Relaxed structures from a DFT study of the coincidence interface of RuAl(110) with O-terminated α-quartz SiO2(0001)

They can include metastable forms and reference structures, such as a clean host or a free molecule. Learned potentials proposed many of the starting structures, and made any amorphous part.

A periodic cell (Al66O72Ru66Si30), relaxed in r2SCAN with the first 38 atoms held:
234
Lattice="0 8.4365 0 -14.9137 0 0 -0.4803 -0.4658 24.4985" pbc="T T T"
Al -4.691 1.638 0.5
Al -13.915 1.72 0.518
Al -1.875 5.884 0.461
Ru -9.563 3.849 0.619
Ru -6.069 3.829 0.635
Al -10.771 6.127 0.748
Ru -9.004 8.008 0.678
Ru -3.212 8.039 0.729
Ru -12.376 8.077 0.703
Al -10.612 1.455 0.764
Al -7.824 2.021 0.836
Ru -0.321 3.855 0.831
Al -7.754 5.693 0.76
Al -13.648 5.822 0.802
Ru -6.357 8.149 0.793
Al -1.755 1.693 0.93
Ru -3.263 3.815 0.917
Al -4.857 6.112 0.881
Ru -0.342 7.951 0.922
Ru -12.242 3.704 1.005
Si -12.244 1.449 22.705
Si -7.204 1.387 22.668
Si -4.684 5.604 22.679
Si -9.737 5.685 22.682
Si -2.287 1.564 22.829
Si -14.626 5.867 22.77
O -5.94 1.934 23.517
O -3.353 5.96 23.533
O -10.944 1.733 23.624
O -13.342 0.715 23.657
O -10.786 4.905 23.661
O -13.32 6.007 23.701
O -8.534 6.11 23.693
O -8.107 0.611 23.807
O -1.005 1.626 23.835
O -5.749 5.01 23.751
O -3.445 1.168 23.939
O -0.766 5.388 23.961
Ru -6.246 1.725 2.725
Ru -12.244 1.813 2.68
Ru -3.244 5.918 2.728
Ru -9.261 1.734 2.803
Ru -0.243 1.71 2.813
Ru -3.335 1.767 2.802
Al -7.767 3.848 2.784
Ru -12.215 5.931 2.798
Ru -9.245 5.963 2.76
Ru -6.303 5.973 2.798
Ru -0.339 6.012 2.762
Al -10.738 8.056 2.781
Al -4.761 8.063 2.816
Al -1.741 3.829 2.913
Al -13.809 3.898 2.944
Al -10.636 3.878 2.937
Al -4.85 3.874 2.871
Al -13.648 8.068 2.879
Al -7.781 8.074 2.877
Al -1.859 8.109 2.891
Al -13.685 1.737 4.939
Al -10.755 1.749 4.931
Al -7.737 1.728 4.912
Al -1.784 1.74 4.908
Al -4.817 1.755 4.918
Ru -3.294 3.847 4.931
Ru -6.301 3.866 4.927
Al -13.724 5.963 4.925
Al -10.722 5.95 4.93
Al -7.786 5.98 4.923
Al -4.756 5.959 4.883
Al -1.797 5.965 4.918
Ru -12.201 8.061 4.929
Ru -9.263 8.08 4.935
Ru -6.261 8.065 4.933
Ru -3.302 8.08 4.922
Ru -0.29 8.071 4.917
Ru -12.224 3.849 4.968
Ru -9.215 3.838 4.979
Ru -0.297 3.847 4.993
Ru -0.285 1.749 7.043
Ru -3.288 1.757 6.998
Al -4.795 3.867 7.016
Al -1.824 3.861 7.038
Ru -6.259 5.979 7.019
Ru -3.279 5.978 7.01
Ru -0.307 5.962 7.036
Al -13.749 8.058 7.009
Al -10.69 8.068 7.048
Al -7.784 8.082 7.039
Al -4.759 8.086 7.021
Al -1.776 8.083 6.989
Ru -12.232 1.704 7.086
Ru -9.244 1.765 7.084
Ru -6.265 1.752 7.053
Al -13.666 3.849 7.086
Al -10.761 3.843 7.077
Al -7.731 3.861 7.085
Ru -9.247 5.948 7.07
Ru -12.224 5.961 7.064
Al -4.727 1.785 9.132
Al -1.815 1.78 9.078
Ru -3.337 3.898 9.117
Ru -0.318 3.865 9.101
Al -13.77 5.923 9.135
Al -10.733 5.942 9.132
Al -7.739 5.989 9.084
Al -4.747 6.003 9.08
Ru -12.256 8.009 9.132
Ru -6.256 8.111 9.111
Ru -3.217 8.103 9.085
Al -10.791 1.717 9.158
Al -7.741 1.743 9.151
Al -13.71 1.782 9.193
Ru -6.278 3.869 9.243
Al -1.795 5.995 9.171
Ru -0.271 8.084 9.177
Ru -9.224 3.848 9.287
Ru -9.25 8.085 9.348
Ru -12.14 3.826 9.351
Al -4.667 -0.204 11.032
Al -1.848 4.016 11.064
Ru -9.333 1.718 11.206
Al -13.954 3.87 11.163
Ru -6.248 6.026 11.186
Ru -9.216 6.076 11.177
Ru -13.603 8.196 11.241
Ru -6.201 1.825 11.318
Ru -0.417 1.779 11.268
Al -4.708 3.905 11.322
Ru -12.31 5.884 11.255
Ru -11.002 8.131 11.322
Al -1.782 8.055 11.272
Ru -3.162 1.831 11.378
Ru -7.793 3.937 11.373
Ru -0.293 6.017 11.406
Ru -3.391 6.068 11.375
Ru -7.431 8.131 11.498
Ru -10.392 3.922 11.584
Ru -12.333 1.925 11.715
Ru -9.254 8.012 13.048
Al -7.818 1.919 13.126
Al -12.319 3.919 13.135
Al -10.77 6.091 13.171
Al -4.856 6.752 13.215
Al -4.611 1.612 13.345
Al -1.539 2.625 13.328
Al -1.947 5.712 13.345
Al -13.617 6.785 13.338
Al -14.138 1.207 13.366
Al -7.649 6.01 13.399
Al -10.493 1.793 13.512
O -4.671 -0.001 14.259
O -2.272 4.035 14.273
O -14.509 8.129 14.423
O -8.951 2.406 14.498
O -7.732 4.645 14.474
O -12.042 6.731 14.461
O -6.241 6.666 14.487
O -14.958 2.411 14.572
O -13.109 4.296 14.62
O -10.508 0.428 14.718
O -4.521 2.679 14.724
O -1.827 6.707 14.762
Si -8.451 3.643 15.45
Si -3.458 3.654 15.388
Si -5.722 7.909 15.414
Si -11.275 7.708 15.543
Si -0.846 7.726 15.466
Si -14.029 3.386 15.55
O -6.834 0.534 15.901
O -4.18 4.986 15.945
O -1.697 0.577 15.979
O -9.702 4.314 16.234
O -14.939 4.381 16.433
O -12.363 -0.039 16.508
O -13.06 2.476 16.475
O -10.235 6.872 16.465
O -2.691 2.937 16.621
O -7.44 3.008 16.553
O -15.046 7.045 16.748
O -4.978 7.338 16.724
Si -7.095 1.56 17.163
Si -2.104 1.56 17.204
Si -9.706 5.57 17.263
Si -4.497 5.882 17.254
Si -12.382 1.322 17.372
Si -14.665 5.637 17.419
O -10.876 1.697 17.826
O -13.113 5.693 17.844
O -8.206 5.822 17.822
O -5.74 1.674 18.024
O -0.764 1.894 18.033
O -8.324 1.03 18.074
O -3.132 6.07 18.085
O -3.201 0.913 18.2
O -5.655 5.238 18.188
O -10.653 5.196 18.513
O -13.269 1.061 18.688
O -0.639 5.416 18.741
Si -9.709 1.291 18.882
Si -7.088 5.418 18.932
Si -4.578 1.149 19.013
Si -12.135 5.428 19.1
Si -14.754 1.349 19.232
Si -2.16 5.526 19.245
O -4.998 -0.249 19.687
O -10.104 -0.08 19.657
O -7.481 4.046 19.699
O -2.624 4.06 19.711
O -0.464 -0.021 19.8
O -9.558 2.497 19.945
O -12.642 4.107 19.881
O -7.011 6.59 20.044
O -12.12 6.695 20.103
O -4.383 2.221 20.212
O -14.682 2.467 20.393
O -2.196 6.547 20.499
Si -8.57 3.479 20.77
Si -6.034 7.63 20.797
Si -11.103 7.755 20.789
Si -3.552 3.431 20.863
Si -13.654 3.549 21.01
Si -1.27 7.754 21.024
O -6.892 0.396 21.431
O -11.957 0.532 21.412
O -9.351 4.717 21.44
O -4.525 4.553 21.459
O -14.53 4.757 21.619
O -2.215 0.414 21.719
O -7.909 2.663 21.984
O -10.303 7.033 21.986
O -5.222 6.962 22.005
O -2.604 2.946 22.09
O -15.125 7.244 22.125
O -12.821 2.87 22.199

A periodic cell (Al66O72Ru66Si30), relaxed in r2SCAN with the first 38 atoms held:
234
Lattice="0 8.4365 0 -14.9137 0 0 -0.4803 -0.4658 24.4985" pbc="T T T"
Al -4.691 1.638 0.5
Al -13.915 1.72 0.518
Al -1.875 5.884 0.461
Ru -9.563 3.849 0.619
Ru -6.069 3.829 0.635
Al -10.771 6.127 0.748
Ru -9.004 8.008 0.678
Ru -3.212 8.039 0.729
Ru -12.376 8.077 0.703
Al -10.612 1.455 0.764
Al -7.824 2.021 0.836
Ru -0.321 3.855 0.831
Al -7.754 5.693 0.76
Al -13.648 5.822 0.802
Ru -6.357 8.149 0.793
Al -1.755 1.693 0.93
Ru -3.263 3.815 0.917
Al -4.857 6.112 0.881
Ru -0.342 7.951 0.922
Ru -12.242 3.704 1.005
Si -12.244 1.449 22.705
Si -7.204 1.387 22.668
Si -4.684 5.604 22.679
Si -9.737 5.685 22.682
Si -2.287 1.564 22.829
Si -14.626 5.867 22.77
O -5.94 1.934 23.517
O -3.353 5.96 23.533
O -10.944 1.733 23.624
O -13.342 0.715 23.657
O -10.786 4.905 23.661
O -13.32 6.007 23.701
O -8.534 6.11 23.693
O -8.107 0.611 23.807
O -1.005 1.626 23.835
O -5.749 5.01 23.751
O -3.445 1.168 23.939
O -0.766 5.388 23.961
Ru -6.245 1.719 2.724
Ru -12.242 1.809 2.675
Ru -3.244 5.915 2.73
Ru -9.258 1.729 2.801
Ru -0.246 1.708 2.812
Ru -3.334 1.761 2.804
Al -7.763 3.844 2.787
Ru -12.213 5.93 2.796
Ru -9.243 5.958 2.759
Ru -6.301 5.968 2.798
Ru -0.339 6.007 2.764
Al -10.734 8.052 2.778
Al -4.76 8.058 2.821
Al -1.745 3.825 2.912
Al -13.811 3.893 2.939
Al -10.634 3.873 2.934
Al -4.844 3.868 2.871
Al -13.649 8.065 2.881
Al -7.782 8.068 2.882
Al -1.858 8.105 2.892
Al -13.686 1.726 4.924
Al -10.754 1.744 4.919
Al -7.731 1.719 4.908
Al -4.813 1.742 4.918
Al -1.786 1.731 4.907
Ru -3.289 3.837 4.941
Ru -6.29 3.856 4.927
Al -10.716 5.94 4.926
Al -13.726 5.96 4.919
Al -7.783 5.969 4.921
Al -4.753 5.95 4.886
Al -1.797 5.956 4.92
Ru -12.194 8.053 4.931
Ru -9.267 8.07 4.946
Ru -6.262 8.054 4.938
Ru -3.299 8.069 4.927
Ru -0.29 8.063 4.926
Ru -12.228 3.845 4.954
Ru -9.214 3.828 4.974
Ru -0.299 3.84 4.989
Ru -6.259 1.735 7.048
Ru -3.285 1.742 7.007
Ru -0.282 1.745 7.027
Al -4.79 3.852 7.032
Ru -12.225 5.95 7.045
Ru -0.303 5.943 7.033
Ru -6.257 5.964 7.019
Ru -3.275 5.96 7.016
Al -13.73 8.051 7.017
Al -4.763 8.069 7.029
Al -1.774 8.071 7.002
Ru -12.233 1.716 7.052
Ru -9.243 1.744 7.071
Al -13.672 3.844 7.079
Al -10.755 3.835 7.055
Al -7.718 3.843 7.073
Al -1.811 3.846 7.059
Ru -9.243 5.937 7.069
Al -10.707 8.059 7.084
Al -7.783 8.068 7.059
Al -10.782 1.712 9.131
Al -7.726 1.725 9.133
Al -4.732 1.764 9.144
Al -1.793 1.76 9.085
Ru -0.276 3.846 9.121
Ru -3.322 3.869 9.136
Al -13.749 5.938 9.132
Al -10.744 5.954 9.116
Al -7.728 5.976 9.085
Al -4.746 5.973 9.083
Ru -12.252 8.046 9.131
Ru -6.255 8.087 9.126
Ru -3.23 8.079 9.09
Ru -0.314 8.059 9.126
Al -13.714 1.739 9.18
Ru -9.206 3.839 9.242
Al -1.79 5.962 9.184
Ru -12.142 3.828 9.29
Ru -6.281 3.849 9.255
Ru -9.245 8.07 9.414
Al -4.662 8.206 11.042
Al -1.811 3.974 11.073
Ru -9.278 1.692 11.19
Al -13.852 3.818 11.217
Ru -12.268 5.925 11.24
Ru -9.217 5.981 11.171
Ru -6.24 5.989 11.193
Al -13.803 8.031 11.155
Ru -0.387 1.729 11.326
Ru -6.212 1.777 11.323
Al -4.715 3.855 11.326
Al -1.794 8.006 11.254
Ru -3.131 1.803 11.388
Ru -7.839 3.89 11.378
Ru -3.392 6.025 11.386
Ru -11.012 8.05 11.413
Ru -12.262 1.658 11.453
Ru -10.437 3.834 11.482
Ru -0.274 5.94 11.455
Ru -7.445 8.067 11.55
Ru -9.309 7.964 13.028
Al -7.814 1.877 13.144
Ru -12.185 3.547 13.092
Al -10.797 5.912 13.217
Al -4.852 6.74 13.228
Al -4.625 1.592 13.342
Al -14.099 1.235 13.449
Al -1.52 2.622 13.367
Al -1.94 5.707 13.37
Al -7.626 5.954 13.379
Al -13.549 5.998 13.469
Al -10.509 1.8 13.635
O -4.669 -0.015 14.268
O -2.287 4.031 14.288
O -14.51 -0.206 14.438
O -8.916 2.374 14.531
O -7.741 4.638 14.499
O -11.983 6.629 14.508
O -6.252 6.662 14.488
O -14.986 2.457 14.616
O -13.412 4.539 14.56
O -10.427 0.332 14.717
O -4.54 2.68 14.705
O -1.798 6.725 14.758
Si -3.484 3.649 15.389
Si -0.812 7.774 15.434
Si -5.729 7.901 15.42
Si -8.444 3.631 15.477
Si -14.094 3.475 15.564
Si -11.272 7.671 15.555
O -6.832 0.538 15.901
O -4.203 4.987 15.938
O -1.727 0.583 15.975
O -9.701 4.312 16.246
O -12.358 0.047 16.425
O -13.007 2.613 16.413
O -14.996 4.383 16.541
O -10.262 6.872 16.541
O -2.743 2.93 16.633
O -7.43 3.011 16.583
O -15.032 7.074 16.731
O -4.996 7.329 16.735
Si -7.098 1.551 17.175
Si -2.131 1.555 17.2
Si -12.38 1.404 17.301
Si -9.713 5.555 17.293
Si -4.505 5.875 17.258
Si -14.677 5.689 17.45
O -10.877 1.734 17.803
O -13.112 5.723 17.849
O -8.212 5.81 17.845
O -5.753 1.658 18.047
O -0.799 1.909 18.035
O -8.34 1.021 18.065
O -3.136 6.059 18.083
O -3.213 0.895 18.204
O -5.656 5.227 18.197
O -10.66 5.163 18.537
O -13.288 1.124 18.602
O -0.631 5.505 18.79
Si -9.726 1.298 18.867
Si -7.086 5.407 18.946
Si -4.578 1.144 19.026
Si -12.145 5.426 19.106
Si -14.759 1.362 19.205
Si -2.165 5.552 19.26
O -10.131 -0.073 19.638
O -4.992 -0.252 19.708
O -7.477 4.036 19.714
O -2.601 4.078 19.73
O -0.437 -0.02 19.788
O -9.562 2.493 19.943
O -12.666 4.106 19.874
O -7.006 6.583 20.055
O -12.124 6.686 20.118
O -4.371 2.23 20.21
O -14.682 2.455 20.391
O -2.226 6.584 20.505
Si -8.576 3.472 20.774
Si -6.036 7.628 20.808
Si -11.106 7.755 20.787
Si -3.543 3.439 20.866
Si -13.663 3.543 21.01
Si -1.259 7.767 21.011
O -6.897 0.398 21.43
O -11.96 0.531 21.412
O -9.356 4.713 21.442
O -4.525 4.561 21.453
O -14.539 4.747 21.628
O -2.196 0.434 21.706
O -7.92 2.66 21.992
O -10.293 7.037 21.98
O -5.23 6.967 22.023
O -2.612 2.953 22.105
O -15.122 7.241 22.115
O -12.821 2.87 22.197

A periodic cell (Al66O72Ru66Si30), relaxed in r2SCAN with the first 38 atoms held:
234
Lattice="0 8.4365 0 -14.9137 0 0 -0.4803 -0.4658 24.4985" pbc="T T T"
Al -4.691 1.638 0.5
Al -13.915 1.72 0.518
Al -1.875 5.884 0.461
Ru -9.563 3.849 0.619
Ru -6.069 3.829 0.635
Al -10.771 6.127 0.748
Ru -9.004 8.008 0.678
Ru -3.212 8.039 0.729
Ru -12.376 8.077 0.703
Al -10.612 1.455 0.764
Al -7.824 2.021 0.836
Ru -0.321 3.855 0.831
Al -7.754 5.693 0.76
Al -13.648 5.822 0.802
Ru -6.357 8.149 0.793
Al -1.755 1.693 0.93
Ru -3.263 3.815 0.917
Al -4.857 6.112 0.881
Ru -0.342 7.951 0.922
Ru -12.242 3.704 1.005
Si -12.244 1.449 22.705
Si -7.204 1.387 22.668
Si -4.684 5.604 22.679
Si -9.737 5.685 22.682
Si -2.287 1.564 22.829
Si -14.626 5.867 22.77
O -5.94 1.934 23.517
O -3.353 5.96 23.533
O -10.944 1.733 23.624
O -13.342 0.715 23.657
O -10.786 4.905 23.661
O -13.32 6.007 23.701
O -8.534 6.11 23.693
O -8.107 0.611 23.807
O -1.005 1.626 23.835
O -5.749 5.01 23.751
O -3.445 1.168 23.939
O -0.766 5.388 23.961
Ru -6.245 1.718 2.723
Ru -12.247 1.805 2.681
Ru -3.244 5.912 2.731
Ru -9.264 1.725 2.802
Ru -0.246 1.701 2.815
Ru -3.335 1.754 2.806
Al -7.773 3.841 2.782
Ru -12.219 5.927 2.8
Ru -9.25 5.956 2.759
Ru -6.302 5.963 2.799
Ru -0.341 6.003 2.765
Al -10.743 8.05 2.776
Al -4.759 8.055 2.816
Al -1.744 3.819 2.913
Al -13.809 3.888 2.946
Al -10.646 3.869 2.933
Al -4.842 3.863 2.864
Al -13.656 8.059 2.883
Al -7.78 8.065 2.875
Al -1.859 8.1 2.898
Al -13.69 1.721 4.941
Al -10.763 1.733 4.93
Al -7.737 1.713 4.903
Al -4.821 1.736 4.919
Al -1.789 1.719 4.915
Ru -6.296 3.849 4.911
Ru -3.294 3.825 4.935
Al -13.73 5.946 4.931
Al -10.723 5.934 4.93
Al -4.748 5.936 4.879
Al -1.804 5.946 4.923
Al -7.798 5.957 4.916
Ru -12.208 8.045 4.933
Ru -6.26 8.042 4.936
Ru -0.295 8.05 4.932
Ru -9.269 8.063 4.924
Ru -3.31 8.06 4.936
Ru -12.229 3.836 4.977
Ru -9.229 3.818 4.964
Ru -0.304 3.829 4.994
Ru -6.275 1.715 7.041
Ru -3.301 1.722 7.01
Ru -0.288 1.715 7.042
Al -7.731 3.83 7.035
Al -4.797 3.835 7.012
Ru -3.285 5.945 7.025
Ru -0.322 5.935 7.043
Ru -6.255 5.954 6.986
Al -13.751 8.035 7.031
Al -10.709 8.045 7.045
Al -7.789 8.048 7.034
Al -1.784 8.053 7.021
Ru -12.237 1.687 7.099
Ru -9.248 1.723 7.062
Al -13.69 3.824 7.087
Al -10.762 3.818 7.085
Al -1.818 3.826 7.05
Ru -12.225 5.948 7.076
Ru -9.258 5.924 7.062
Al -4.772 8.056 7.057
Al -1.813 1.728 9.066
Ru -6.261 3.818 9.134
Ru -3.331 3.845 9.118
Ru -0.315 3.813 9.137
Al -13.785 5.909 9.09
Al -7.705 5.94 9.055
Al -4.772 5.961 9.089
Ru -6.294 8.075 9.126
Ru -3.227 8.053 9.127
Al -13.738 1.726 9.211
Al -10.77 1.712 9.169
Al -7.764 1.712 9.161
Al -4.752 1.729 9.169
Ru -9.242 3.833 9.162
Al -10.754 5.915 9.176
Al -1.798 5.944 9.19
Ru -12.26 8.023 9.192
Ru -0.267 8.043 9.215
Ru -12.206 3.818 9.335
Ru -9.316 8.027 9.256
Al -1.872 3.953 11.079
Al -4.743 8.185 11.053
Al -7.693 3.838 11.216
Ru -9.134 5.982 11.207
Ru -6.235 5.962 11.233
Ru -9.32 1.68 11.269
Ru -0.459 1.671 11.314
Al -13.973 3.713 11.26
Al -4.742 3.816 11.262
Ru -12.437 5.729 11.304
Al -1.785 7.947 11.301
Ru -13.593 7.977 11.33
Al -7.614 8.081 11.291
Ru -6.261 1.782 11.376
Ru -3.14 1.757 11.37
Ru -0.274 5.901 11.421
Ru -3.411 6.007 11.384
Ru -10.951 7.931 11.378
Ru -12.277 1.725 11.492
Ru -10.444 3.856 11.456
Ru -12.281 3.634 13.115
Ru -10.75 5.789 13.084
Al -7.8 1.672 13.225
Al -4.881 6.718 13.238
Ru -9.29 7.95 13.151
Al -4.686 1.59 13.331
Al -1.979 5.661 13.346
Al -14.088 1.072 13.388
Al -1.436 2.616 13.379
Al -7.624 6.04 13.407
Al -10.503 1.877 13.594
Al -13.575 6.36 13.646
O -4.639 -0.02 14.27
O -2.254 3.991 14.29
O -7.683 4.638 14.426
O -14.507 8.014 14.446
O -8.909 2.417 14.504
O -13.552 4.679 14.519
O -6.266 6.704 14.526
O -14.897 2.387 14.596
O -12.047 6.729 14.578
O -10.466 0.426 14.703
O -4.523 2.668 14.694
O -1.838 6.65 14.763
Si -3.469 3.625 15.385
Si -8.411 3.675 15.428
Si -5.695 7.927 15.437
Si -14.064 3.505 15.515
Si -0.862 7.677 15.473
Si -11.265 7.742 15.559
O -6.793 0.576 15.911
O -4.181 4.968 15.938
O -1.709 0.543 15.963
O -9.658 4.392 16.184
O -12.353 0.116 16.442
O -12.919 2.703 16.362
O -10.235 6.954 16.541
O -2.73 2.893 16.622
O -7.421 3.046 16.559
O -14.998 4.312 16.561
O -4.955 7.333 16.738
O -15.089 7.002 16.774
Si -2.12 1.522 17.193
Si -7.074 1.6 17.173
Si -12.341 1.489 17.285
Si -9.69 5.611 17.257
Si -4.482 5.868 17.253
Si -14.68 5.616 17.47
O -10.831 1.783 17.788
O -13.112 5.693 17.838
O -8.191 5.843 17.831
O -5.72 1.705 18.035
O -0.787 1.874 18.019
O -8.303 1.061 18.078
O -3.105 6.04 18.07
O -3.202 0.874 18.204
O -5.64 5.238 18.195
O -10.643 5.185 18.491
O -13.252 1.23 18.59
O -0.612 5.438 18.822
Si -9.701 1.325 18.865
Si -7.077 5.419 18.935
Si -4.569 1.148 19.021
Si -12.119 5.433 19.086
Si -14.73 1.387 19.199
Si -2.151 5.543 19.268
O -10.114 -0.047 19.631
O -5.009 -0.246 19.69
O -7.474 4.045 19.697
O -2.61 4.082 19.748
O -15.282 -0.005 19.803
O -12.622 4.125 19.889
O -9.557 2.508 19.953
O -7.003 6.58 20.059
O -12.104 6.71 20.077
O -4.355 2.217 20.219
O -14.683 2.497 20.369
O -2.202 6.611 20.48
Si -8.562 3.483 20.772
Si -6.035 7.629 20.805
Si -11.091 7.768 20.773
Si -3.548 3.436 20.879
Si -13.646 3.56 21.003
Si -1.23 7.785 21.002
O -6.896 0.394 21.434
O -11.955 0.532 21.411
O -9.344 4.719 21.443
O -4.537 4.555 21.457
O -14.526 4.759 21.621
O -2.176 0.454 21.686
O -7.901 2.667 21.985
O -10.293 7.033 21.968
O -5.216 6.969 22.013
O -2.619 2.96 22.122
O -15.124 7.245 22.126
O -12.826 2.866 22.194

A slab (Al66O72Ru66Si30), relaxed in r2SCAN with the first 38 atoms held:
234
Lattice="0 8.4365 0 -14.9137 0 0 0 0 36.8258" pbc="T T F"
Si -12.244 1.449 14.934
Si -7.204 1.387 14.897
Si -4.684 5.604 14.908
Si -9.737 5.685 14.911
Si -14.626 5.867 14.999
Si -2.287 1.564 15.058
O -5.94 1.934 15.746
O -3.353 5.96 15.762
O -13.342 0.715 15.886
O -10.944 1.733 15.853
O -10.786 4.905 15.89
O -13.32 6.007 15.931
O -8.534 6.11 15.922
O -8.107 0.611 16.036
O -5.749 5.01 15.981
O -1.005 1.626 16.064
O -3.445 1.168 16.169
O -0.766 5.388 16.19
Al -5.171 1.172 17.227
Al -14.395 1.254 17.246
Al -2.356 5.419 17.188
Ru -10.044 3.384 17.347
Ru -6.549 3.363 17.362
Ru -9.484 7.543 17.405
Ru -12.856 7.611 17.43
Al -11.093 0.989 17.492
Al -8.234 5.227 17.488
Al -14.128 5.356 17.529
Al -11.251 5.662 17.476
Ru -3.692 7.573 17.457
Ru -6.838 7.683 17.521
Al -8.305 1.555 17.564
Ru -3.743 3.349 17.645
Ru -0.801 3.389 17.559
Al -5.337 5.646 17.608
Al -2.236 1.227 17.658
Ru -12.723 3.238 17.733
Ru -0.822 7.485 17.65
O -8.908 2.711 6.336
O -13.857 2.839 6.266
O -3.936 2.792 6.27
O -11.406 6.96 6.344
O -6.409 6.986 6.34
O -1.359 6.995 6.252
O -14.813 1.985 7.247
O -4.862 2.019 7.344
O -2.321 6.222 7.294
O -9.786 1.901 7.422
O -12.312 6.104 7.369
O -7.314 6.197 7.418
Si -13.898 3.19 7.843
Si -3.903 3.245 7.821
Si -1.372 7.441 7.805
Si -8.887 3.175 7.886
Si -11.426 7.355 7.913
Si -6.383 7.444 7.89
O -2.028 0.369 8.297
O -4.527 4.617 8.326
O -12.164 0.229 8.443
O -7.047 0.361 8.397
O -14.598 4.508 8.403
O -9.603 4.504 8.391
O -12.685 2.799 8.831
O -2.674 2.88 8.796
O -0.163 7.076 8.809
O -7.623 2.887 8.851
O -10.181 7.028 8.889
O -5.139 7.114 8.864
Si -2.128 1.5 9.435
Si -12.169 1.429 9.518
Si -7.105 1.507 9.525
Si -9.634 5.643 9.53
Si -14.581 5.695 9.489
Si -4.609 5.721 9.495
O -10.681 1.661 10.095
O -0.687 1.806 10.104
O -13.099 5.9 10.095
O -5.655 1.75 10.201
O -8.165 5.869 10.16
O -3.165 5.988 10.175
O -3.147 0.98 10.58
O -5.644 5.191 10.62
O -8.159 1.049 10.663
O -13.17 1.053 10.741
O -10.645 5.18 10.711
O -0.664 5.326 10.71
Si -4.584 1.188 11.281
Si -14.647 1.34 11.327
Si -9.642 1.252 11.264
Si -7.101 5.387 11.284
Si -12.117 5.461 11.307
Si -2.138 5.507 11.332
O -2.606 4.08 11.926
O -5.074 8.215 11.892
O -0.336 0.001 11.994
O -7.547 3.987 11.958
O -12.65 4.135 12.049
O -10.074 8.3 11.961
O -9.653 2.457 12.339
O -7.03 6.534 12.418
O -12.092 6.665 12.38
O -4.42 2.253 12.49
O -14.622 2.488 12.466
O -2.111 6.602 12.531
Si -8.616 3.459 13.06
Si -3.534 3.455 13.086
Si -6.04 7.632 13.056
Si -11.106 7.738 13.069
Si -13.643 3.555 13.184
Si -1.216 7.783 13.174
O -11.975 0.521 13.645
O -6.903 0.407 13.662
O -4.505 4.582 13.677
O -9.374 4.74 13.661
O -14.52 4.741 13.846
O -2.161 0.431 13.913
O -7.918 2.687 14.276
O -2.597 2.95 14.316
O -5.182 6.995 14.251
O -10.319 7.053 14.289
O -0.22 7.221 14.315
O -12.825 2.853 14.376
Ru -12.729 1.344 19.403
Ru -0.732 1.239 19.542
Ru -9.74 1.263 19.524
Ru -6.722 1.254 19.451
Ru -3.817 1.29 19.533
Al -8.247 3.378 19.508
Ru -3.728 5.449 19.463
Ru -12.699 5.466 19.521
Ru -9.725 5.494 19.484
Ru -6.781 5.5 19.526
Ru -0.826 5.542 19.491
Al -11.22 7.587 19.504
Al -5.323 3.401 19.6
Al -2.23 3.358 19.641
Al -14.14 7.599 19.608
Al -8.258 7.603 19.607
Al -5.242 7.59 19.553
Al -2.342 7.637 19.632
Al -14.295 3.427 19.668
Al -11.12 3.409 19.657
Al -11.239 1.278 21.63
Al -8.213 1.252 21.619
Al -2.281 1.26 21.641
Ru -6.779 3.385 21.647
Al -14.216 5.491 21.638
Al -11.203 5.48 21.644
Al -8.258 5.504 21.647
Al -5.246 5.477 21.62
Al -14.181 1.268 21.654
Al -5.29 1.278 21.655
Ru -12.71 3.381 21.684
Ru -9.698 3.367 21.687
Ru -3.775 3.371 21.674
Ru -0.791 3.375 21.717
Al -2.288 5.492 21.659
Ru -12.691 7.594 21.652
Ru -9.746 7.604 21.66
Ru -6.739 7.589 21.677
Ru -3.791 7.597 21.678
Ru -0.778 7.596 21.668
Ru -12.716 1.248 23.767
Ru -9.723 1.282 23.758
Ru -6.756 1.267 23.77
Ru -3.771 1.267 23.759
Ru -0.786 1.266 23.759
Al -14.166 3.376 23.792
Al -11.233 3.377 23.778
Al -8.215 3.38 23.795
Al -5.294 3.374 23.756
Al -2.291 3.378 23.788
Ru -12.72 5.504 23.762
Ru -9.726 5.473 23.774
Ru -6.744 5.489 23.757
Ru -3.781 5.489 23.761
Ru -0.783 5.489 23.76
Al -14.219 7.595 23.779
Al -11.208 7.595 23.777
Al -8.263 7.594 23.786
Al -5.26 7.599 23.802
Al -2.267 7.593 23.779
Al -8.234 1.239 25.839
Al -14.228 1.286 25.849
Al -11.22 1.269 25.785
Ru -3.822 3.378 25.843
Al -14.223 5.467 25.848
Al -11.231 5.486 25.786
Al -8.224 5.515 25.835
Al -5.256 1.261 25.875
Al -2.272 1.258 25.855
Ru -0.755 3.378 25.861
Al -5.26 5.494 25.877
Al -2.273 5.496 25.855
Ru -6.756 7.597 25.9
Ru -3.733 7.595 25.889
Ru -12.63 3.375 25.999
Ru -9.684 3.379 25.984
Ru -6.809 3.376 25.954
Ru -12.77 7.596 25.988
Ru -9.824 7.593 25.993
Ru -0.734 7.595 25.951
Al -2.302 3.377 27.736
Ru -9.78 1.196 27.888
Ru -12.674 1.341 27.887
Al -5.248 3.376 27.936
Ru -12.675 5.415 27.888
Ru -9.779 5.559 27.884
Al -5.226 7.596 27.905
Ru -6.76 1.291 28.005
Ru -0.805 1.257 28.033
Al -14.322 3.377 27.997
Ru -6.759 5.465 28.005
Ru -0.805 5.497 28.033
Al -8.147 7.596 27.991
Al -2.246 7.595 28.006
Ru -3.732 1.27 28.075
Ru -3.733 5.483 28.076
Ru -10.962 3.378 28.231
Ru -8.393 3.377 28.191
Ru -14.083 7.596 28.198
Ru -11.497 7.595 28.234
Al -14.121 1.204 29.902
Al -5.271 1.246 29.881
Al -8.341 1.355 29.911
Al -8.341 5.397 29.909
Al -14.122 5.548 29.902
Al -5.273 5.506 29.881
Al -11.226 1.267 30.022
Al -2.218 1.978 29.969
Ru -12.743 3.376 29.966
Al -2.218 4.774 29.969
Al -11.226 5.487 30.02
Ru -9.7 7.595 29.961
